Relaxed point defects in Se5Ge2Sb2 (P21/m)

Each is one defect in a periodic cell, named by the atoms that it adds and removes. Nearby atoms may have rearranged, and its site needn't be the most stable one. Unless it was free, the lattice is the bulk crystal's, which may come from another functional.

One Se vacancy (Ge16Sb16Se39, charge +2), relaxed in r2SCAN+rVV10:
71
Lattice="6.8846 -7.9595 0.0202 6.8846 7.9595 0.0202 0.02 0 16.6427" pbc="T T T"
Se 5.176 -0.98 0.043
Se 5.176 2.97 0.043
Se 5.186 -4.979 0.108
Se 12.07 -0.989 0.129
Sb 7.423 6.959 1.75
Sb 7.422 -4.97 1.75
Sb 7.44 -1.031 1.755
Sb 7.441 3.023 1.755
Ge 4.034 -2.974 1.996
Ge 10.92 -2.995 2.017
Ge 4.051 0.996 2.042
Ge 10.959 0.996 1.976
Se 6.26 -6.965 3.378
Se 6.262 -2.962 3.37
Se 9.844 -1.013 3.444
Se 6.246 0.996 3.4
Se 9.843 3.004 3.444
Se 6.262 4.954 3.371
Se 2.97 -0.989 3.456
Se 2.97 2.98 3.456
Ge 5.171 -4.978 5.503
Ge 5.158 -0.988 5.489
Ge 12.056 -0.992 5.523
Sb 8.661 0.996 5.54
Ge 5.158 2.978 5.489
Sb 8.666 -2.969 5.575
Sb 1.802 0.996 5.58
Sb 8.668 4.959 5.574
Se 4.08 -2.999 6.891
Se 10.964 -2.97 6.91
Se 4.108 0.995 6.915
Se 10.978 0.995 6.895
Se 7.441 -4.963 7.012
Se 7.442 -0.967 6.991
Se 7.442 2.959 6.991
Se 7.442 6.953 7.012
Se 6.396 -6.963 9.646
Se 6.303 -2.991 9.696
Se 6.303 4.984 9.697
Se 2.785 -1.049 9.768
Se 9.734 -0.964 9.818
Se 2.785 3.044 9.769
Se 9.734 2.952 9.818
Sb 5.166 -5.005 11.106
Sb 12.051 -0.96 11.127
Ge 8.587 -2.944 11.209
Sb 5.008 -1.097 11.169
Ge 1.718 0.995 11.18
Sb 5.011 3.082 11.168
Ge 8.591 4.936 11.209
Ge 8.73 0.994 11.262
Se 10.971 -3.181 13.036
Se 4.087 -2.787 13.019
Se 10.621 0.996 13.072
Se 7.554 -4.995 13.285
Se 7.547 -1.037 13.32
Se 3.929 0.994 13.261
Se 7.549 3.027 13.321
Se 7.554 6.987 13.285
Ge 2.845 -0.95 14.658
Ge 2.846 2.94 14.656
Ge 9.634 -0.923 14.751
Ge 9.634 2.912 14.754
Sb 6.369 -6.963 14.992
Sb 6.393 -2.982 14.981
Sb 6.276 0.995 14.979
Sb 6.396 4.973 14.982
Se 1.711 0.996 16.515
Se 8.738 0.997 16.452
Se 8.646 -2.957 16.599
Se 8.649 4.947 16.599

One Se vacancy (Ge16Sb16Se39, charge -2), relaxed in r2SCAN+rVV10:
71
Lattice="6.8846 -7.9595 0.0202 6.8846 7.9595 0.0202 0.02 0 16.6427" pbc="T T T"
Se 8.641 -2.938 0.025
Se 8.69 0.996 0.031
Se 8.641 4.93 0.025
Se 5.163 -4.966 0.081
Se 5.126 -0.961 0.141
Se 12.048 -1.001 0.102
Se 5.127 2.954 0.141
Sb 7.479 -0.972 1.748
Sb 7.478 2.964 1.749
Sb 7.43 -4.971 1.818
Ge 10.985 -3.134 1.815
Ge 4.101 -2.834 1.795
Ge 10.807 0.997 1.836
Sb 7.43 6.964 1.818
Ge 4.113 0.997 1.899
Se 6.277 -6.963 3.42
Se 6.238 -2.975 3.394
Se 2.961 -0.989 3.441
Se 9.81 -0.967 3.443
Se 6.246 0.996 3.428
Se 2.961 2.981 3.441
Se 9.81 2.96 3.443
Se 6.238 4.968 3.394
Sb 1.775 0.996 5.425
Ge 5.171 -4.974 5.472
Sb 8.665 -2.959 5.476
Ge 5.183 -0.991 5.466
Ge 12.056 -0.994 5.493
Sb 8.709 0.996 5.456
Ge 5.184 2.982 5.467
Sb 8.665 4.951 5.476
Se 4.098 0.996 6.832
Se 7.445 -4.971 6.941
Se 4.068 -2.98 6.869
Se 10.953 -2.987 6.89
Se 10.995 0.996 6.907
Se 7.445 6.963 6.942
Se 7.462 -1.005 6.964
Se 7.463 2.996 6.964
Se 2.958 -0.99 9.719
Se 2.959 2.985 9.721
Se 6.452 -3.04 9.765
Se 6.475 0.997 9.794
Se 6.452 5.035 9.765
Se 6.698 -6.962 9.93
Se 9.844 -0.984 9.91
Se 9.844 2.977 9.91
Ge 2.11 0.997 10.845
Sb 5.213 -0.954 11.244
Sb 5.213 2.948 11.246
Sb 5.25 -4.898 11.31
Sb 12.133 -1.07 11.331
Ge 8.734 0.998 11.311
Ge 8.628 -2.854 11.395
Ge 8.628 4.849 11.395
Sb 3.651 0.996 13.046
Se 4.029 -3.001 13.269
Se 10.914 -2.964 13.288
Se 7.559 -0.974 13.263
Se 10.864 0.997 13.335
Se 7.561 2.967 13.263
Se 7.577 -4.912 13.406
Se 7.577 6.905 13.406
Ge 2.888 -1.057 14.837
Ge 9.679 -0.917 14.793
Ge 9.68 2.91 14.794
Ge 2.887 3.048 14.837
Sb 6.384 -2.894 14.934
Sb 6.384 4.888 14.934
Sb 6.352 -6.963 15.049
Se 1.787 0.998 16.618

One Se vacancy (Ge16Sb16Se39, charge -3, atomic moments summing to 0.6 μB), relaxed in r2SCAN+rVV10:
71
Lattice="6.8846 -7.9595 0.0202 6.8846 7.9595 0.0202 0.02 0 16.6427" pbc="T T T"
Se 8.645 -2.945 0.031
Se 8.645 4.937 0.031
Se 5.169 -4.977 0.098
Se 5.143 -0.984 0.129
Se 12.054 -0.99 0.118
Se 8.699 0.996 0.065
Se 5.143 2.977 0.129
Sb 7.495 -0.974 1.731
Sb 7.494 2.967 1.731
Sb 7.43 -4.977 1.8
Ge 11.002 -3.127 1.825
Ge 4.117 -2.84 1.805
Ge 10.833 0.996 1.819
Sb 7.43 6.97 1.8
Ge 4.114 0.996 1.904
Se 6.281 -6.963 3.432
Se 6.238 -2.978 3.41
Se 2.976 -0.983 3.429
Se 6.248 0.996 3.424
Se 2.976 2.976 3.429
Se 6.239 4.97 3.41
Se 9.814 -0.969 3.466
Se 9.813 2.962 3.466
Sb 1.772 0.996 5.434
Sb 8.709 0.996 5.416
Ge 5.173 -4.977 5.473
Sb 8.668 -2.963 5.468
Ge 5.187 -0.992 5.471
Ge 12.057 -0.991 5.493
Ge 5.187 2.984 5.471
Sb 8.668 4.956 5.468
Se 4.065 -2.976 6.874
Se 10.949 -2.992 6.894
Se 4.084 0.996 6.85
Se 10.969 0.996 6.898
Se 7.45 -4.987 6.951
Se 7.46 -1.018 6.952
Se 7.46 3.01 6.952
Se 7.45 6.98 6.952
Se 6.461 -3.083 9.701
Se 6.462 5.076 9.7
Se 6.473 -6.963 9.829
Se 6.418 0.997 9.767
Se 9.774 -0.988 9.873
Se 2.909 -0.946 9.862
Se 2.909 2.939 9.862
Se 9.774 2.98 9.873
Sb 5.24 -4.97 11.193
Sb 5.184 -0.983 11.228
Sb 12.124 -0.997 11.213
Sb 5.185 2.977 11.228
Ge 8.627 -2.927 11.33
Ge 2.065 0.997 11.311
Ge 8.673 0.996 11.269
Ge 8.627 4.921 11.33
Se 4.009 -2.979 13.285
Se 10.894 -2.987 13.305
Se 7.565 -0.984 13.305
Sb 4.106 0.997 13.282
Se 10.849 0.997 13.312
Se 7.566 2.978 13.304
Se 7.581 -4.953 13.351
Se 7.581 6.946 13.351
Ge 9.682 -0.944 14.748
Ge 9.682 2.938 14.748
Ge 2.923 -1.05 14.803
Ge 2.923 3.044 14.802
Sb 6.393 -2.895 14.915
Sb 6.394 4.889 14.914
Sb 6.372 -6.963 15.01
Se 1.777 0.997 16.634

One Sb vacancy (Ge16Sb15Se40, charge -3), relaxed in r2SCAN+rVV10:
71
Lattice="6.8846 -7.9595 0.0202 6.8846 7.9595 0.0202 0.02 0 16.6427" pbc="T T T"
Se 8.678 0.997 0.047
Se 5.15 -4.977 0.092
Se 5.154 -0.983 0.103
Se 12.034 -0.991 0.112
Se 5.154 2.974 0.102
Sb 7.468 -0.967 1.675
Sb 7.469 2.957 1.676
Sb 7.391 -4.977 1.756
Ge 10.996 -3.13 1.832
Ge 4.111 -2.841 1.812
Ge 10.816 0.997 1.848
Sb 7.391 6.968 1.756
Ge 4.078 0.993 1.934
Se 6.262 -6.963 3.412
Se 6.22 -2.977 3.38
Se 2.969 -0.978 3.414
Se 6.234 0.996 3.382
Se 2.969 2.969 3.414
Se 6.22 4.968 3.38
Se 9.812 -0.976 3.457
Se 9.812 2.969 3.455
Ge 5.149 -4.979 5.429
Ge 5.158 -0.998 5.445
Ge 12.034 -0.989 5.448
Sb 1.755 0.996 5.446
Sb 8.698 0.996 5.384
Ge 5.158 2.989 5.446
Sb 8.648 -2.963 5.463
Sb 8.647 4.953 5.466
Se 4.069 0.996 6.84
Se 7.432 -4.985 6.948
Se 4.046 -2.982 6.851
Se 10.931 -2.985 6.871
Se 7.445 -1.014 6.928
Se 10.934 0.996 6.858
Se 7.444 3.007 6.93
Se 7.432 6.977 6.949
Se 6.3 -6.964 9.692
Se 6.359 -3.005 9.727
Se 6.378 0.995 9.723
Se 6.358 4.995 9.727
Se 2.87 -0.983 9.881
Se 9.699 -0.985 9.857
Se 2.87 2.973 9.881
Se 9.698 2.977 9.858
Sb 5.144 -5.007 11.154
Sb 5.146 -1.009 11.192
Sb 12.029 -0.962 11.174
Ge 8.604 0.994 11.245
Sb 5.146 2.997 11.191
Ge 8.611 -2.93 11.347
Ge 8.61 4.92 11.347
Ge 1.883 0.995 11.36
Se 3.953 -2.961 13.236
Se 3.968 0.995 13.208
Se 7.544 -4.966 13.319
Se 10.838 -3.008 13.256
Se 7.525 -0.963 13.329
Se 10.822 0.995 13.265
Se 7.525 2.953 13.33
Se 7.544 6.957 13.319
Ge 9.646 -0.972 14.703
Ge 2.883 -0.941 14.664
Ge 2.883 2.931 14.664
Ge 9.646 2.957 14.704
Sb 6.373 -2.868 14.935
Sb 6.373 4.856 14.937
Sb 6.336 -6.966 14.99
Se 8.643 -2.968 16.611
Se 1.741 0.996 16.6
Se 8.643 4.959 16.611

One Ge vacancy (Ge15Sb16Se40, charge -2), loosely relaxed in r2SCAN+rVV10:
71
Lattice="6.8846 -7.9595 0.0202 6.8846 7.9595 0.0202 0.02 0 16.6427" pbc="T T T"
Se 5.151 -4.966 0.073
Se 5.141 -0.97 0.062
Se 12.031 -1.005 0.098
Se 5.143 2.961 0.061
Sb 7.503 -4.949 1.767
Sb 7.383 -0.925 1.795
Sb 7.386 2.916 1.795
Sb 7.504 6.938 1.768
Ge 4.012 -2.975 1.997
Ge 10.9 -2.992 2.012
Ge 10.964 0.994 1.952
Se 6.251 -6.964 3.375
Se 6.224 -2.976 3.388
Se 2.921 -1.039 3.429
Se 9.853 -0.982 3.421
Se 6.225 0.996 3.367
Se 2.921 3.031 3.431
Se 9.851 2.973 3.421
Se 6.226 4.966 3.388
Sb 8.681 -3.05 5.399
Ge 5.177 -0.985 5.446
Sb 1.803 0.997 5.432
Sb 8.534 0.995 5.447
Ge 5.176 2.974 5.444
Sb 8.679 5.038 5.404
Ge 5.15 -5.005 5.472
Ge 12.033 -0.963 5.495
Se 4.059 -2.978 6.837
Se 7.462 -4.988 6.936
Se 10.943 -2.99 6.854
Se 7.399 -0.975 6.931
Se 4.059 0.995 6.852
Se 10.925 0.996 6.865
Se 7.397 2.965 6.933
Se 7.463 6.981 6.938
Se 6.356 -6.967 9.704
Se 6.366 -2.987 9.704
Se 6.343 0.996 9.73
Se 6.364 4.974 9.704
Se 2.861 -1.008 9.809
Se 9.74 -0.996 9.832
Se 2.859 2.997 9.809
Se 9.739 2.985 9.833
Sb 5.15 -4.978 11.172
Ge 8.637 -2.995 11.24
Sb 5.152 -0.991 11.192
Sb 12.035 -0.999 11.192
Ge 1.751 0.992 11.22
Sb 5.149 2.978 11.191
Ge 8.637 4.985 11.241
Ge 8.642 0.994 11.264
Se 3.955 -2.999 13.231
Se 3.961 0.994 13.22
Se 10.829 0.995 13.235
Se 7.568 -4.988 13.301
Se 10.84 -2.972 13.254
Se 7.554 -0.993 13.295
Se 7.552 2.983 13.296
Se 7.569 6.975 13.297
Ge 2.833 -1.016 14.697
Ge 9.745 -0.983 14.724
Ge 2.835 3.003 14.702
Ge 9.744 2.969 14.72
Sb 6.413 -6.967 15.011
Sb 6.327 -2.937 15.04
Sb 6.34 0.992 14.96
Sb 6.326 4.93 15.041
Se 8.653 -2.985 16.616
Se 1.798 0.997 16.602
Se 8.633 0.995 16.623
Se 8.651 4.974 16.618

One interstitial Se atom (Ge16Sb16Se41, charge -2), relaxed in r2SCAN+rVV10:
73
Lattice="6.8846 -7.9595 0.0202 6.8846 7.9595 0.0202 0.02 0 16.6427" pbc="T T T"
Sb 7.451 -5.025 1.627
Sb 7.45 -0.997 1.563
Sb 7.449 3.034 1.628
Sb 7.54 6.965 1.74
Ge 4.013 -3.083 1.83
Ge 4.012 1.091 1.835
Ge 10.913 -2.927 1.905
Ge 10.912 0.937 1.906
Se 6.261 -3.161 3.074
Se 6.26 1.169 3.075
Se 6.245 -6.985 3.29
Se 2.948 -0.993 3.334
Se 9.827 -0.996 3.343
Se 9.768 2.931 3.34
Se 2.883 3.039 3.32
Se 6.244 4.995 3.291
Se 6.044 -0.998 5.131
Ge 5.014 -5.031 5.437
Ge 12.003 -0.996 5.436
Ge 5.015 3.041 5.437
Sb 1.728 1.052 5.453
Sb 8.611 4.917 5.476
Sb 8.336 -2.761 5.672
Sb 8.339 0.771 5.672
Se 10.963 -2.949 6.783
Se 10.962 0.96 6.782
Se 7.265 -4.942 6.923
Se 7.266 2.952 6.924
Se 7.444 6.964 6.899
Se 3.827 -3.304 6.969
Se 3.828 1.313 6.968
Ge 5.308 -0.995 7.421
Se 8.102 -0.995 7.674
Se 6.441 -6.985 9.707
Se 6.441 4.996 9.708
Se 6.397 -3.01 9.75
Se 2.89 -0.995 9.778
Se 6.398 1.02 9.75
Se 9.763 2.909 9.823
Se 2.879 3.062 9.801
Se 10.016 -0.995 9.969
Sb 5.18 -5.013 11.181
Sb 5.177 -0.994 11.205
Ge 1.81 1.027 11.171
Sb 5.18 3.023 11.181
Ge 8.693 4.944 11.191
Ge 8.762 -2.974 11.281
Sb 12.231 -0.993 11.305
Ge 8.762 0.984 11.282
Se 4.022 1.027 13.15
Se 7.6 -4.98 13.203
Se 4.021 -3.016 13.15
Se 10.872 -2.982 13.236
Se 7.582 -0.995 13.237
Se 10.872 0.992 13.237
Se 7.599 2.989 13.205
Se 7.731 6.965 13.241
Ge 2.935 -0.995 14.722
Ge 2.91 2.964 14.675
Ge 9.794 3.005 14.7
Sb 6.376 -2.996 14.843
Ge 9.792 -0.995 14.755
Sb 6.377 1.006 14.842
Sb 6.419 -6.987 14.895
Sb 6.417 4.995 14.896
Se 1.832 0.929 16.401
Se 8.716 5.04 16.422
Se 8.68 -2.994 16.516
Se 8.679 1.004 16.516
Se 5.155 -5.002 16.553
Se 5.205 -0.996 16.598
Se 12.062 -0.995 16.618
Se 5.157 3.013 16.552

One interstitial Sb atom (Ge16Sb17Se40, charge +5), loosely relaxed in r2SCAN+rVV10:
73
Lattice="6.8846 -7.9595 0.0202 6.8846 7.9595 0.0202 0.02 0 16.6427" pbc="T T T"
Se 5.093 2.966 0.075
Sb 7.555 -1.056 1.6
Ge 3.888 0.983 1.696
Sb 7.466 3.043 1.702
Sb 7.42 -4.999 1.763
Ge 3.973 -3.009 1.785
Ge 10.93 -3.015 1.822
Sb 7.42 6.936 1.776
Ge 10.914 1.008 1.855
Se 6.241 -6.959 3.337
Se 2.842 -1.001 3.3
Se 9.787 -0.938 3.262
Se 2.911 2.945 3.311
Se 6.26 -3.012 3.374
Se 9.817 2.943 3.369
Se 6.212 5.021 3.381
Se 6.183 1.078 3.536
Sb 8.337 0.982 5.172
Sb 8.611 -2.86 5.3
Ge 4.947 -1.084 5.318
Ge 5.163 2.792 5.294
Ge 5.318 -4.764 5.42
Sb 1.817 1.039 5.377
Sb 8.647 4.874 5.405
Ge 12.338 -0.862 5.543
Se 7.127 -1.063 6.686
Se 7.572 -4.801 6.837
Se 4.046 -3.043 6.849
Se 4.072 0.955 6.785
Se 7.364 2.916 6.823
Se 7.605 6.857 6.916
Se 10.749 -2.308 7.03
Se 11.988 1.169 7.062
Sb 9.75 0.083 7.832
Se 2.866 -1.057 9.708
Se 6.356 0.957 9.741
Se 6.354 -3.095 9.754
Se 2.797 2.899 9.816
Se 9.719 2.857 9.773
Se 6.351 4.953 9.761
Se 6.503 -7.047 9.861
Se 9.644 -1.07 10.208
Sb 5.168 -1.084 11.147
Ge 8.64 4.913 11.118
Sb 5.122 -5.076 11.232
Ge 1.857 0.865 11.164
Sb 5.144 2.947 11.189
Ge 8.495 -3.276 11.339
Ge 8.509 1.059 11.343
Sb 12.22 -1.067 11.432
Se 7.539 -5.001 13.245
Se 3.989 -3.024 13.268
Se 10.871 -3.021 13.312
Se 7.509 -0.988 13.278
Se 3.962 0.959 13.295
Se 10.86 0.965 13.331
Se 7.527 2.977 13.282
Se 7.522 6.906 13.302
Ge 2.915 -1.02 14.845
Ge 9.72 -1.047 14.792
Ge 2.861 2.879 14.767
Ge 9.742 2.989 14.785
Sb 6.233 -7.02 14.936
Sb 6.281 -3.013 14.869
Sb 6.316 0.964 14.88
Sb 6.277 4.946 14.907
Se 5.143 -4.978 16.643
Se 8.666 -2.952 16.629
Se 5.096 -1.019 16.627
Se 11.967 -1.007 16.649
Se 1.831 0.981 16.614
Se 8.655 0.993 16.631
Se 8.683 4.946 16.652

One interstitial Sb atom (Ge16Sb17Se40, charge +3), relaxed in r2SCAN+rVV10:
73
Lattice="6.8846 -7.9595 0.0202 6.8846 7.9595 0.0202 0.02 0 16.6427" pbc="T T T"
Se 5.118 -4.991 0.045
Se 5.119 -0.984 0.045
Se 12.032 -1.012 0.094
Se 5.146 2.996 0.074
Sb 7.465 -4.997 1.668
Sb 7.466 -0.979 1.668
Sb 7.428 2.986 1.745
Sb 7.43 6.957 1.745
Ge 4.014 -2.988 1.902
Ge 10.974 -2.988 1.915
Ge 4.075 0.91 1.886
Ge 10.96 1.073 1.908
Se 6.227 -2.988 3.319
Se 2.949 2.955 3.344
Se 6.24 -6.973 3.376
Se 2.966 -1.01 3.411
Se 9.833 -0.973 3.364
Se 6.24 0.996 3.376
Se 9.851 2.994 3.431
Se 6.218 4.972 3.372
Sb 8.653 -2.989 4.997
Ge 5.059 -4.926 5.399
Ge 5.06 -1.05 5.397
Ge 12.111 -0.839 5.405
Sb 1.811 0.953 5.44
Ge 5.227 2.821 5.385
Sb 8.695 1.029 5.46
Sb 8.587 4.971 5.55
Se 10.936 -2.988 6.626
Se 7.452 -4.953 6.782
Se 7.452 -1.023 6.782
Se 4.074 0.957 6.844
Se 4.012 -2.987 6.862
Se 10.958 1.026 6.863
Se 7.417 2.951 6.971
Se 7.416 6.991 6.97
Sb 8.817 -2.989 8.382
Se 6.37 4.972 9.706
Se 6.353 -7.002 9.761
Se 2.835 -0.991 9.796
Se 6.352 1.028 9.76
Se 9.719 2.977 9.816
Se 6.356 -2.987 9.926
Se 9.733 -0.953 10.026
Se 2.85 2.937 10.006
Sb 5.241 3.022 11.244
Ge 8.665 4.972 11.2
Sb 5.073 -5.049 11.255
Sb 12.125 -1.036 11.264
Sb 5.074 -0.924 11.255
Ge 1.669 0.853 11.271
Ge 8.553 1.132 11.291
Ge 8.587 -2.986 11.681
Se 7.538 -4.972 13.318
Se 3.961 -2.987 13.263
Se 7.539 -1.003 13.318
Se 3.972 0.993 13.283
Se 10.857 0.992 13.303
Se 7.561 2.968 13.287
Se 7.56 6.976 13.287
Se 10.838 -2.987 13.35
Ge 2.878 -0.996 14.734
Ge 9.713 -0.989 14.779
Ge 2.828 2.973 14.758
Ge 9.763 2.982 14.753
Sb 6.314 -2.987 14.941
Sb 6.329 -6.998 14.98
Sb 6.329 1.023 14.981
Sb 6.368 4.972 15.001
Se 8.651 -2.988 16.609
Se 1.769 0.98 16.603
Se 8.653 1.004 16.623
Se 8.65 4.971 16.628

One interstitial Ge atom (Ge17Sb16Se40, charge +4), relaxed in r2SCAN+rVV10:
73
Lattice="6.8846 -7.9595 0.0202 6.8846 7.9595 0.0202 0.02 0 16.6427" pbc="T T T"
Se 8.639 -2.969 0.024
Se 1.78 0.995 0.021
Se 8.639 0.976 0.024
Se 8.661 4.971 0.039
Se 5.121 -4.98 0.057
Se 5.102 -0.994 0.051
Se 12.039 -0.996 0.083
Se 5.118 2.987 0.057
Sb 7.56 -0.996 1.644
Sb 7.432 -5.014 1.716
Sb 7.431 3.022 1.717
Sb 7.401 6.962 1.72
Ge 3.998 -2.963 1.802
Ge 3.997 0.964 1.79
Ge 10.929 -3.029 1.913
Ge 10.93 1.036 1.911
Se 9.798 -0.996 3.344
Se 6.215 -6.982 3.386
Se 2.999 -0.998 3.424
Se 2.914 2.973 3.374
Se 9.798 2.995 3.392
Se 6.215 4.989 3.385
Se 6.227 -3.038 3.482
Se 6.229 1.044 3.483
Sb 8.603 -3.059 5.233
Sb 8.599 1.062 5.236
Ge 5.224 -4.746 5.275
Ge 4.934 -0.997 5.267
Ge 5.224 2.751 5.274
Ge 12.157 -0.995 5.364
Sb 1.712 0.998 5.441
Sb 8.595 4.968 5.462
Se 7.41 -4.916 6.833
Se 4.041 -2.946 6.766
Se 4.041 0.953 6.766
Se 7.409 2.924 6.833
Se 10.913 -2.915 6.884
Se 7.532 -0.994 6.931
Se 10.915 0.92 6.887
Se 7.413 6.964 6.931
Ge 9.796 -0.997 7.802
Se 6.411 -6.996 9.738
Se 6.361 -3.041 9.722
Se 2.895 -0.996 9.748
Se 6.36 1.05 9.722
Se 6.41 5.004 9.738
Se 2.833 2.964 9.771
Se 9.717 3.004 9.79
Se 9.685 -0.995 10.147
Sb 5.169 -0.996 11.141
Sb 5.129 -5.008 11.174
Ge 1.811 0.967 11.167
Sb 5.128 3.017 11.175
Ge 8.696 5 11.187
Ge 8.507 -3.219 11.283
Sb 12.297 -0.996 11.32
Ge 8.506 1.229 11.28
Se 7.555 -4.979 13.281
Se 3.995 -2.981 13.283
Se 10.866 -2.989 13.331
Se 7.565 -0.996 13.313
Se 3.995 0.989 13.284
Se 10.867 0.996 13.332
Se 7.556 2.987 13.281
Se 7.54 6.964 13.295
Ge 9.726 -0.997 14.749
Ge 2.887 2.961 14.743
Ge 2.938 -0.995 14.771
Ge 9.771 3.008 14.762
Sb 6.289 -6.976 14.931
Sb 6.344 -2.996 14.9
Sb 6.343 1.002 14.902
Sb 6.292 4.983 14.932

One interstitial Ge atom (Ge17Sb16Se40, charge +2), loosely relaxed in r2SCAN+rVV10:
73
Lattice="6.8846 -7.9595 0.0202 6.8846 7.9595 0.0202 0.02 0 16.6427" pbc="T T T"
Se 5.128 -4.991 0.045
Se 5.13 -0.984 0.044
Se 12.031 -1.011 0.094
Se 5.145 2.995 0.074
Sb 7.456 -4.983 1.685
Sb 7.456 -0.992 1.684
Sb 7.428 2.991 1.737
Sb 7.429 6.952 1.738
Ge 4.018 -2.987 1.927
Ge 10.965 -2.989 1.94
Ge 4.068 0.929 1.913
Ge 10.952 1.054 1.934
Se 6.218 -2.988 3.332
Se 6.242 -6.971 3.378
Se 2.962 -1.011 3.416
Se 9.836 -0.967 3.39
Se 6.243 0.996 3.378
Se 2.952 2.949 3.369
Se 9.846 2.996 3.437
Se 6.221 4.972 3.383
Sb 8.641 -2.986 5.113
Ge 5.092 -4.941 5.422
Ge 5.091 -1.034 5.42
Ge 12.086 -0.875 5.431
Ge 5.202 2.857 5.41
Sb 1.791 0.961 5.454
Sb 8.676 1.021 5.473
Sb 8.601 4.974 5.548
Se 10.891 -2.988 6.702
Se 7.476 -4.938 6.834
Se 7.475 -1.038 6.834
Se 4.026 -2.987 6.867
Se 4.066 0.965 6.855
Se 10.949 1.019 6.874
Se 7.418 2.961 6.978
Se 7.416 6.983 6.981
Ge 8.82 -2.987 8.388
Se 6.357 -6.99 9.729
Se 6.355 1.015 9.731
Se 6.358 4.971 9.694
Se 2.844 -0.999 9.789
Se 9.729 2.982 9.81
Se 6.379 -2.987 9.875
Se 9.723 -0.998 9.977
Se 2.838 2.985 9.957
Sb 5.098 -5.035 11.228
Sb 12.1 -1.017 11.232
Sb 5.096 -0.941 11.229
Sb 5.216 3.001 11.213
Ge 8.651 4.972 11.2
Ge 1.688 0.881 11.25
Ge 8.574 1.102 11.272
Ge 8.59 -2.988 11.568
Se 3.96 -2.988 13.246
Se 7.541 -4.978 13.311
Se 10.843 -2.987 13.327
Se 7.54 -0.997 13.312
Se 3.966 0.994 13.268
Se 10.85 0.99 13.286
Se 7.558 2.97 13.286
Se 7.557 6.973 13.287
Ge 2.866 -0.995 14.713
Ge 2.833 2.977 14.735
Ge 9.751 2.979 14.733
Ge 9.717 -0.993 14.755
Sb 6.337 -6.987 14.974
Sb 6.329 -2.989 14.954
Sb 6.337 1.014 14.973
Sb 6.374 4.971 14.993
Se 8.653 -2.987 16.613
Se 1.765 0.979 16.607
Se 8.649 1.005 16.627
Se 8.651 4.971 16.625

One interstitial Ge atom (Ge17Sb16Se40, charge +3, atomic moments summing to 0.7 μB), loosely relaxed in r2SCAN+rVV10:
73
Lattice="6.8846 -7.9595 0.0202 6.8846 7.9595 0.0202 0.02 0 16.6427" pbc="T T T"
Se 5.122 -4.983 0.041
Se 5.111 -0.995 0.032
Se 5.122 2.99 0.041
Se 12.027 -0.997 0.075
Sb 7.436 -4.989 1.703
Sb 7.491 -0.996 1.695
Sb 7.436 2.996 1.703
Sb 7.413 6.963 1.717
Ge 4.019 -2.961 1.817
Ge 4.019 0.967 1.812
Ge 10.928 -3.021 1.905
Ge 10.929 1.028 1.904
Se 6.224 -6.969 3.371
Se 6.233 -3.019 3.408
Se 2.984 -0.996 3.401
Se 9.807 -0.996 3.36
Se 6.233 1.025 3.408
Se 2.928 2.962 3.355
Se 9.813 3.005 3.375
Se 6.224 4.976 3.371
Ge 5.205 -4.81 5.318
Sb 8.602 -3.068 5.26
Ge 5 -0.997 5.302
Ge 12.145 -0.996 5.335
Sb 8.6 1.073 5.262
Ge 5.205 2.818 5.318
Sb 1.72 1.003 5.436
Sb 8.605 4.964 5.456
Se 10.942 -3.008 6.789
Se 4.051 -2.95 6.773
Se 4.052 0.957 6.773
Se 10.942 1.015 6.79
Se 7.4 -4.932 6.866
Se 7.469 -0.996 6.873
Se 7.4 2.94 6.866
Se 7.419 6.963 6.923
Ge 9.822 -0.996 7.845
Se 6.389 -6.996 9.73
Se 6.374 -3.036 9.721
Se 6.373 1.044 9.72
Se 6.389 5.003 9.729
Se 2.892 -0.996 9.754
Se 2.837 2.968 9.775
Se 9.72 2.999 9.795
Se 9.668 -0.996 10.25
Sb 5.134 -5 11.186
Sb 5.168 -0.996 11.161
Ge 1.796 0.967 11.174
Sb 5.135 3.009 11.186
Ge 8.681 5.001 11.194
Ge 8.516 -3.218 11.316
Sb 12.272 -0.997 11.343
Ge 8.515 1.226 11.315
Se 7.549 -4.991 13.293
Se 3.988 -2.98 13.269
Se 10.856 -2.993 13.329
Se 7.557 -0.996 13.306
Se 3.988 0.988 13.269
Se 10.857 1 13.329
Se 7.55 3 13.293
Se 7.551 6.963 13.301
Ge 2.92 -0.996 14.769
Ge 9.714 -0.997 14.764
Ge 2.876 2.959 14.761
Ge 9.76 3.008 14.781
Sb 6.31 -6.981 14.942
Sb 6.354 -2.993 14.914
Sb 6.354 1 14.915
Sb 6.312 4.987 14.942
Se 8.66 -2.973 16.644
Se 1.789 0.987 16.64
Se 8.66 0.98 16.644
Se 8.673 4.979 16.66
